Relaxed structures: amorphous Ge36As15Se44S5

A learned potential made each cell by melting and quenching, and DFT then relaxed it at 0 K.

A cell of the glass, with its volume free (As14Ge35S5Se43), relaxed in r2SCAN+rVV10:
97
Lattice="13.7812 0 0 0 13.7812 0 0 0 13.7812" pbc="T T T"
As 6.508 0.469 0.111
Se 2.452 4.648 0.081
Se 1.288 0.635 0.203
Ge 12.605 0.527 0.305
Ge 1.789 11.691 0.288
As 8.041 3.164 0.401
Se 13.001 6.823 0.563
Se 9.846 11.528 0.576
Se 12.265 2.864 0.84
Ge 1.582 6.765 0.783
S 13.485 10.767 1.095
Ge 8.216 13.113 1.551
Ge 10.05 2.85 1.71
Ge 11.806 12.476 1.92
Ge 3.721 8.489 2.149
Ge 5.518 1.779 2.177
Se 9.791 6.756 2.195
Ge 4.721 12.16 2.327
Se 5.144 4.268 2.445
Ge 1.731 1.041 2.545
Se 5.946 7.877 2.52
Se 9.875 0.665 2.809
S 2.187 7.011 2.931
Se 1.692 3.358 3.212
Se 6.946 11.872 3.171
Se 3.222 10.539 3.269
As 3.911 0.414 3.433
As 9.729 4.693 3.412
Ge 7.264 4.209 3.721
Se 0.246 13.537 3.835
Se 12.774 8.909 4.001
Se 6.999 1.798 4.139
Ge 10.581 8.033 4.114
Ge 11.661 11.067 4.238
Se 9.437 10.085 4.279
Ge 12.468 1.596 4.509
Se 12.783 5.187 4.51
Ge 4.204 4.416 4.885
Ge 5.218 7.71 4.99
As 0.435 3.338 5.253
Se 6.517 5.452 5.617
Ge 4.829 1.946 5.749
Se 6.524 9.666 6.017
Se 9.164 13.151 6.057
Se 9.871 6.962 6.157
Se 9.425 3.402 6.328
Ge 11.235 5.016 6.29
Ge 11.386 12.14 6.647
S 4.266 12.559 6.622
Se 2.764 9.07 6.67
Se 12.442 0.697 6.916
Ge 10.125 1.267 7.083
Ge 4.656 10.425 7.196
Se 2.243 1.685 7.365
Se 0.69 11.852 7.414
Se 13.137 8.324 7.549
Se 6.376 2.384 7.648
Se 2.044 5.54 7.557
Ge 2.56 13.166 7.974
Ge 3.208 7.454 8.334
Se 12.228 4.54 8.379
Ge 0.017 6.316 8.608
Se 5.485 6.904 8.65
Ge 10.784 8.566 8.793
As 8.269 12.962 9.138
As 6.141 0.594 9.254
Ge 0.109 10.258 9.293
Se 9.818 1.051 9.415
S 8.187 9.283 9.355
Se 11.341 11.118 9.391
Se 4.827 10.705 9.555
Ge 2.435 2.096 9.749
As 7.77 4.483 9.922
Ge 6.128 8.786 9.995
As 3.979 3.963 10.245
S 2.442 8.288 10.28
Se 2.927 13.613 10.303
Ge 6.997 2.301 10.829
Ge 0.864 6.796 10.847
Se 0.495 2.891 10.891
Se 10.961 7.352 11.04
As 9.814 4.064 11.343
Ge 1.965 4.694 11.533
Se 8.375 12.359 11.478
Ge 8.68 9.545 11.65
Se 0.975 11.479 11.729
Se 11.982 0.269 11.81
As 6.39 5.324 11.897
Ge 10.877 11.89 11.87
As 5.159 3.108 12.248
Ge 12.931 7.956 12.216
As 8.951 1.887 12.282
Se 6.425 8.662 12.311
Ge 12.878 10.418 12.703
As 8.572 5.309 13.15
Se 2.902 8.572 13.673
Se 4.96 12.452 13.725

A cell of the glass, with its volume free (As16Ge37S5Se45), relaxed in r2SCAN+rVV10:
103
Lattice="14.1049 0 0 0 14.1049 0 0 0 14.1049" pbc="T T T"
As 12.521 13.219 0.017
As 12.995 10.773 0.114
Ge 1.381 10.945 0.284
Se 5.302 10.905 0.683
Se 9.412 10.498 0.899
Ge 8.534 13.701 0.889
As 1.096 1.347 1.115
Se 7.913 2.011 1.106
Ge 4.734 3.618 1.304
Se 0.432 3.625 1.517
Se 6.4 7.784 1.626
As 10.923 13.895 1.781
As 3.467 1.394 1.855
Se 10.307 7.131 2.1
Ge 8.543 8.717 2.206
Se 1.186 7.825 2.283
As 12.762 10.367 2.513
Se 2.284 11.495 2.607
Ge 10.67 11.625 2.644
Ge 8.883 2.709 3.126
Se 0.03 0.48 3.237
S 10.925 3.692 3.204
Ge 0.017 12.219 3.309
Ge 7.952 13.22 3.32
Se 3.764 5.078 3.421
Se 5.561 12.988 3.429
As 13.808 6.554 3.668
Ge 9.852 5.551 3.849
Ge 2.125 9.357 3.845
Ge 3.314 2.717 3.924
Se 7.676 4.593 3.993
Se 8 9.523 4.382
Se 4.353 9.003 4.548
Se 9.051 0.847 4.594
Ge 1.647 5.381 4.622
As 9.267 11.555 4.665
Se 1.19 3.047 4.916
Ge 11.237 8.725 5.335
Se 5.182 2.262 5.403
Ge 4.976 13.995 5.473
Se 13.733 11.742 5.611
S 2.777 13.544 5.687
Se 10.578 6.383 5.934
As 13.644 7.848 5.885
As 1.02 9.785 5.993
Se 5.751 6.399 6.431
Ge 3.799 7.775 6.547
As 1.76 6.475 6.85
As 13.242 0.642 6.951
Se 6.102 12.558 7.006
As 7.588 1.683 7.421
Se 11.67 2.39 7.523
As 10.957 9.288 7.808
Ge 2.358 13.988 7.846
Se 9.59 12.973 8.052
Se 0.929 1.75 8.161
Ge 9.842 1.194 8.431
Ge 5.425 5.235 8.439
Ge 8.654 8.213 8.497
Se 3.811 9.139 8.515
Se 3.343 4.114 8.56
Ge 13.2 8.27 8.578
Se 7.34 10.258 8.749
Ge 6.496 14.061 8.824
Ge 7.051 3.512 8.886
Se 9.029 4.846 8.935
Ge 11.339 11.486 8.86
Se 1.295 12.119 8.867
Ge 13.206 13.106 8.855
Ge 1.673 8.192 9.14
Se 12.857 5.942 9.297
Se 4.109 0.299 9.496
Se 5.984 6.759 10.263
Ge 3.991 2.717 10.421
Se 0.061 9.535 10.46
Se 9.452 2.011 10.67
Se 12.789 0.312 10.78
S 6.192 2.937 10.9
Ge 8.144 5.891 10.883
Se 2.326 6.677 10.933
Se 9.435 7.909 10.945
Ge 7.089 10.692 11.056
Se 10.837 10.946 11.138
Ge 7.294 13.215 11.131
Ge 0.155 5.824 11.192
Se 4.559 10.745 11.231
Se 0.409 3.414 11.566
Ge 10.713 4.091 11.769
Ge 11.236 13.109 12.041
As 9.127 0.282 12.345
Se 5.637 0.146 12.625
Ge 2.659 2.554 12.667
S 8.613 4.747 12.707
Ge 8.101 9.053 12.764
Ge 4.419 12.32 13.094
Se 13.097 6.281 13.242
Ge 4.564 9.237 13.242
Se 2.129 12.896 13.231
Se 3.792 4.534 13.401
As 6.172 7.365 13.354
Se 2.201 8.904 13.482
S 11.382 2.846 13.671
Ge 13.297 3.922 13.65

A cell of the glass, with its volume free (As14Ge35S5Se43), relaxed in r2SCAN+rVV10:
97
Lattice="13.8128 0 0 0 13.8128 0 0 0 13.8128" pbc="T T T"
Se 3.914 11.261 0.286
Se 7.51 10.585 0.392
Se 11.154 8.816 0.693
Se 6.42 0.148 0.806
Se 3.063 4.725 0.868
Ge 1.837 12.233 0.865
Se 11.295 4.887 1.34
Ge 6.381 8.622 1.394
Ge 5.34 2.177 1.531
Ge 0.748 4.007 1.665
Se 0.481 10.453 1.734
Ge 8.896 2.458 1.896
S 6.982 3.656 1.947
Se 0.417 6.861 1.889
Ge 2.183 8.684 1.873
Ge 10.752 7.069 2.193
Se 1.64 0.261 2.257
Se 9.712 12.252 2.36
Se 11.985 1.191 2.481
Se 8.341 6.895 2.467
Ge 8.407 0.35 3.092
Se 5.22 12.466 3.185
As 11.902 12.706 3.236
As 10.086 4.095 3.292
Se 4.129 2.186 3.61
Se 4.885 6.23 3.698
Se 11.759 7.258 4.341
As 8.098 8.442 4.282
Ge 3.106 13.471 4.27
As 11.604 2.474 4.448
Ge 2.902 8.98 4.374
Se 1.551 4.698 4.745
As 6.671 13.498 4.759
As 6.106 2.178 4.97
Se 1.672 11.041 4.959
Se 9.638 1.244 5.283
As 6.152 7.375 5.396
As 5.121 9.633 5.38
Ge 10.925 12.952 5.514
Ge 3.584 5.657 5.712
Ge 9.815 7.349 5.725
Se 9.344 11.176 5.69
Se 1.248 1.162 6.084
Se 9.274 5.085 6.26
As 2.224 7.622 6.364
Ge 0.898 3.439 6.663
S 12.839 9.385 7.133
Ge 2.752 11.135 7.127
S 4.214 12.804 7.119
Se 5.087 2.232 7.175
Se 12.291 13.246 7.379
As 3.937 9.04 7.495
Se 12.582 4.043 7.61
Ge 10.755 8.643 7.632
Ge 4.85 4.644 7.757
Ge 7.395 5.081 7.808
Ge 2.915 0.854 8
As 9.187 10.515 8.009
Se 7.212 13.366 8.447
Se 2.166 4.014 8.596
Se 7.325 7.342 8.677
Se 1.292 11.841 8.863
Ge 10.826 12.124 8.895
Ge 13.609 9.992 9.15
S 11.139 7.147 9.24
Se 10.019 2.224 9.632
Ge 13.806 3.644 9.65
Ge 9.214 0.025 9.674
Ge 8.102 3.73 9.912
Se 13.575 1.335 10.106
Ge 9.119 7.159 10.195
Se 0.939 8.244 10.293
Se 5.748 10.2 10.526
Ge 6.262 12.514 10.463
Se 12.085 11.105 10.623
As 6.298 2.44 10.965
Se 4.018 5.231 10.971
Se 4.346 13.676 11.121
S 9.257 9.112 11.295
Se 9.001 5.248 11.565
Ge 3.042 11.542 11.623
Ge 1.562 1.423 11.831
Se 8.323 12.956 11.826
Ge 0.338 4.862 11.864
Ge 7.247 9.35 12.234
Se 12.208 6.16 12.363
As 0.818 9.406 12.442
Se 0.879 12.882 12.545
Ge 5.681 4.307 12.592
Ge 2.507 6.081 12.61
Ge 7.55 1.324 12.765
Se 6.332 7.38 13.077
Se 13.742 2.918 13.308
Ge 3.131 8.609 13.258
Se 9.669 2.166 13.464
As 3.863 2.74 13.532
Ge 13.204 7.841 13.691

A cell of the glass, with its volume free (As16Ge37S5Se45), relaxed in r2SCAN+rVV10:
103
Lattice="14.0475 0 0 0 14.0475 0 0 0 14.0475" pbc="T T T"
Se 10.238 10.093 0.074
Ge 3.423 12.546 0.08
As 13.334 12.638 0.066
Ge 8.166 0.236 0.177
Ge 9.927 7.684 0.246
Se 1.66 7.868 0.186
As 4.936 6.385 0.551
Se 13.904 2.508 1.205
Se 4.415 10.007 1.242
S 7.008 12.689 1.225
Ge 2.607 5.534 1.259
As 11.485 13.549 1.463
Se 8.474 2.064 1.638
Se 12.618 7.74 1.722
As 6.616 9.093 1.709
Se 0.877 11.837 1.672
Ge 10.405 11.395 2.098
Se 3.734 2.713 2.161
Ge 8.909 6.49 2.192
Se 10.728 4.773 2.647
As 6.298 6.749 2.601
Ge 1.555 1.974 2.762
Ge 8.167 11.989 3.062
Se 4.025 13.267 3.087
Ge 13.259 5.769 3.156
Ge 1.592 13.579 3.153
Ge 7.162 1.368 3.539
Se 2.438 6.09 3.715
Ge 11.603 8.517 3.701
As 3.518 8.242 3.907
As 6.781 10.179 3.949
Se 11.879 10.83 3.898
Se 9.296 8.003 4.016
Ge 4.672 1.516 4.119
Se 11.191 1.476 4.531
Ge 10.155 3.586 4.611
As 1.591 9.706 4.561
Se 7.734 3.514 4.712
Ge 4.927 11.651 4.73
Se 0.956 2.94 4.875
As 8.275 13.667 4.912
Se 0.333 13.05 5.061
Se 12.721 7.131 5.296
Ge 1.146 7.652 6.074
Se 6.199 13.171 6.096
As 3.198 10.59 6.236
Ge 0.821 0.982 6.32
Se 4.282 8.412 6.255
Ge 3.92 2.882 6.365
Se 8.718 10.571 6.483
Se 10.937 4.362 6.678
Se 6.103 5.667 6.744
Ge 11.262 1.947 6.916
Se 2.99 0.745 7.174
Ge 8.447 8.13 7.205
Se 12.417 11.616 7.315
Ge 7.724 3.799 7.371
Se 2.787 5.038 7.907
Se 9.476 0.926 8.012
Ge 10.42 10.626 8.049
As 13.385 1.866 8.09
Se 5.835 2.248 8.112
Se 10.809 8.265 8.392
Se 0.646 8.582 8.552
As 4.911 5.889 8.77
Se 1.389 12.409 8.957
Ge 13.788 10.733 9.053
Se 13.68 5.16 9.428
S 7.523 8.55 9.425
Se 4.083 9.505 9.434
Ge 7.018 10.942 9.405
As 12.71 0.262 9.806
As 5.399 3.772 9.975
Ge 1.8 4.465 10
Se 9.552 11.48 10.092
Se 4.578 13.35 10.143
Ge 3.145 11.493 10.235
S 10.764 3.542 10.305
Se 7.671 4.512 10.326
Ge 10.347 1.193 10.368
Ge 13.038 7.857 10.402
Se 2.054 2.171 10.483
Ge 9.568 8.921 10.659
Se 12.81 10.317 11.118
Ge 12.731 3.87 11.249
Ge 5.373 8.527 11.327
Ge 13.912 1.717 11.364
S 2.551 5.674 11.716
Se 6.676 10.688 11.993
Se 6.978 0.605 12.238
Ge 0.636 6.89 12.177
Se 2.209 11.047 12.433
Ge 5.376 12.813 12.354
As 10.859 6.292 12.462
Ge 7.557 5.225 12.629
Se 7.749 7.585 12.939
Ge 3.604 9.04 13.196
As 12.961 5.286 13.27
Se 10.347 13.8 13.39
S 2.57 0.59 13.523
Ge 0.372 0.781 13.614
Se 9.594 4.49 13.58
Se 5.687 4.271 13.737

A cell of the glass, with its volume free (As14Ge35S5Se43), relaxed in r2SCAN+rVV10:
97
Lattice="14.0001 0 0 0 14.0001 0 0 0 14.0001" pbc="T T T"
As 8.798 11.218 0.257
Ge 0.257 13.88 0.251
Se 6.662 2.545 0.381
Ge 12.766 6.369 0.628
Se 7.078 12.85 0.637
Se 4.028 9.916 0.868
As 7.411 9.301 1.026
Ge 11.496 9.685 1.121
Se 13.573 1.72 1.542
Se 10.618 7.446 1.539
S 9.937 0.791 1.599
Se 1.849 12.731 1.553
Se 13.743 9.514 1.893
Ge 11.335 13.06 2.028
Ge 6.582 3.534 2.544
Se 8.047 5.38 2.544
As 9.956 11.08 2.452
Se 4.27 3.94 2.964
Se 4.749 7.721 3.289
Ge 9.454 1.236 3.704
Ge 0.719 7.494 3.693
Se 12.914 13.033 3.792
Se 6.171 11.2 4.032
Se 7.255 1.998 4.2
Se 12.95 5.893 4.178
Se 3.86 13.794 4.215
Se 11.347 2.651 4.399
Ge 4.486 5.716 4.519
Se 1.077 2.447 4.6
Se 8.387 8.369 4.69
Ge 8.124 6.008 4.861
Ge 6.08 8.981 4.856
Ge 11.727 9.32 4.944
S 9.148 13.401 4.916
Ge 13.108 0.98 5.419
Se 0.261 9.3 5.486
Ge 2.604 1.13 5.719
Ge 4.824 12.231 5.7
Se 2.517 5.825 5.852
Ge 11.684 6.948 5.943
Se 6.198 5.356 6.113
Ge 9.883 5.278 6.422
Ge 10.457 0.167 6.619
Ge 10.08 2.778 6.662
S 4.167 2.357 6.826
Se 10.795 10.678 6.806
As 3.462 10.637 7.036
Ge 5.186 8.88 7.134
Ge 12.74 12.312 7.247
Se 6.141 13.471 7.368
S 2.005 13.768 7.37
Ge 0.347 8.475 7.799
Ge 2.989 4.139 7.921
Ge 4.067 6.682 7.898
Se 0.683 3.434 8.188
Se 12.63 6.923 8.173
Se 7.111 9.699 8.347
Se 7.456 2.71 8.488
Se 9.199 6.329 8.465
Ge 3.88 0.48 8.592
As 9.341 13.376 8.716
Se 11.334 2.847 8.779
Se 13.915 10.581 8.954
Se 2.127 7.743 9.143
Ge 6.13 11.69 9.063
Ge 11.421 10.228 9.291
Se 3.761 11.425 9.287
Ge 9.391 1.691 9.56
Ge 7.879 4.744 9.636
Se 11.561 12.818 9.57
Se 5.993 6.11 10.058
Ge 1.194 3.687 10.494
As 3.514 2.761 10.927
Se 7.386 12.456 10.938
As 13.49 2.051 11.421
Ge 4.747 4.774 11.621
Se 9.086 1.954 11.894
As 8.76 4.337 11.913
Ge 1.118 5.76 11.936
Se 9.498 8.427 11.971
As 1.285 0.598 12.146
Se 3.373 6.632 12.18
Se 4.004 12.929 12.327
Se 12.954 7.884 12.431
S 1.173 10.552 12.453
As 11.394 9.771 12.599
Ge 6.022 11.81 12.793
As 2.907 2.172 13.236
As 6.631 4.653 13.239
As 5.703 9.379 13.201
Ge 13.362 3.08 13.627
Ge 2.693 11.505 13.718
Se 11.486 4.462 13.838
Ge 1.022 8.618 13.774
Se 12.22 12.731 13.804
Se 1.5 4.225 13.891
As 8.703 7.412 13.986

A cell of the glass, with its volume free (As16Ge37S5Se45), relaxed in r2SCAN+rVV10:
103
Lattice="14.167 0 0 0 14.167 0 0 0 14.167" pbc="T T T"
Se 0.019 3.129 0.049
Ge 8.839 5.282 0.348
Se 4.735 6.381 0.351
As 12.886 11.324 0.393
Ge 9.032 11.606 0.358
Se 9.879 9.377 0.727
Se 7.241 3.453 0.822
Ge 0.912 7.595 0.954
As 6.893 14.066 1.026
Se 3.72 2.633 1.11
Se 12.761 6.791 1.094
Ge 5.158 4.501 1.54
Ge 10.857 0.206 1.672
Ge 2.855 10.829 1.67
As 2.077 5.631 1.764
Ge 13.932 4.644 1.985
Se 12.776 12.956 2.151
Se 5.112 10.682 2.316
Se 2.508 13.191 2.298
As 8.833 13.062 2.353
As 9.66 6.185 2.525
Ge 5.075 13.091 2.517
Se 1.612 9.097 2.781
Se 7.541 7.312 2.99
Se 11.579 1.933 3.157
Ge 13.975 11.067 3.619
Se 11.994 9.712 3.691
Se 9.058 4.222 3.832
Se 5.175 4.292 3.995
Se 0.241 6.781 4.37
Ge 7.178 5.512 4.486
Ge 13.434 4.48 4.631
Se 4.888 8.228 4.625
S 4.908 13.936 4.62
Se 1.612 3.454 4.656
Ge 3.27 6.267 4.701
Ge 2.862 13.051 4.84
As 7.133 11.442 5.169
Ge 10.881 0.959 5.261
Ge 12.683 8.13 5.291
Se 11.108 12.772 5.429
Se 2.827 10.829 5.549
As 8.561 9.489 5.597
Se 8.556 1.138 5.706
Se 10.712 6.928 5.675
Se 1.375 0.302 5.987
Ge 0.363 11.01 6.15
Ge 8.815 12.942 6.163
Ge 6.513 8.292 6.315
S 12.392 1.915 6.647
Se 7.097 6.027 6.813
Ge 2.432 3.85 6.861
S 4.311 2.644 7.152
Se 2.995 6.09 7.16
Se 13.713 9.08 7.238
As 6.12 11.898 7.471
Se 13.183 5.672 7.562
Ge 1.012 12.804 7.732
Se 9.538 4.136 7.861
As 9.438 10 7.943
Ge 10.851 6.367 8.117
Ge 5.962 9.589 8.33
Ge 11.09 2.471 8.388
Se 1.086 2.74 8.519
As 8.37 12.179 8.457
S 3.028 12.793 8.788
Se 3.781 8.906 9.025
As 6.769 1.492 9.185
Se 13.705 13.841 9.333
Ge 4.684 2.79 9.383
Ge 14.011 4.542 9.4
As 7.985 8.632 9.416
Se 10.17 0.624 9.496
Ge 2.888 10.896 9.924
Se 0.631 10.127 10.088
Se 12.206 3.291 10.444
Se 4.759 4.985 10.418
Ge 8.713 2.319 10.553
As 5.824 13.979 10.686
Ge 9.872 4.636 10.883
Se 1.13 5.766 10.94
Ge 13.674 12.053 10.863
As 3.029 1.781 10.966
Se 11.395 11.499 11.126
Se 8.284 9.96 11.409
Ge 2.853 4.177 11.625
Se 11.519 7.708 11.726
Ge 7.984 13.276 11.729
Se 3.91 11.363 12.039
Ge 6.55 3.084 12.469
As 4.853 1.149 12.55
Se 8.418 1.368 12.746
Ge 9.509 8.355 12.724
Ge 12.502 5.676 12.919
Se 7.77 6.75 12.985
Se 1.126 8.636 12.973
Se 0.441 12.543 13.179
Ge 11.025 12.429 13.271
S 10.549 4.273 13.412
Ge 2.142 10.717 13.445
Se 11.512 0.592 13.557
As 6.824 12.115 13.673
Ge 2.221 4.109 14.054
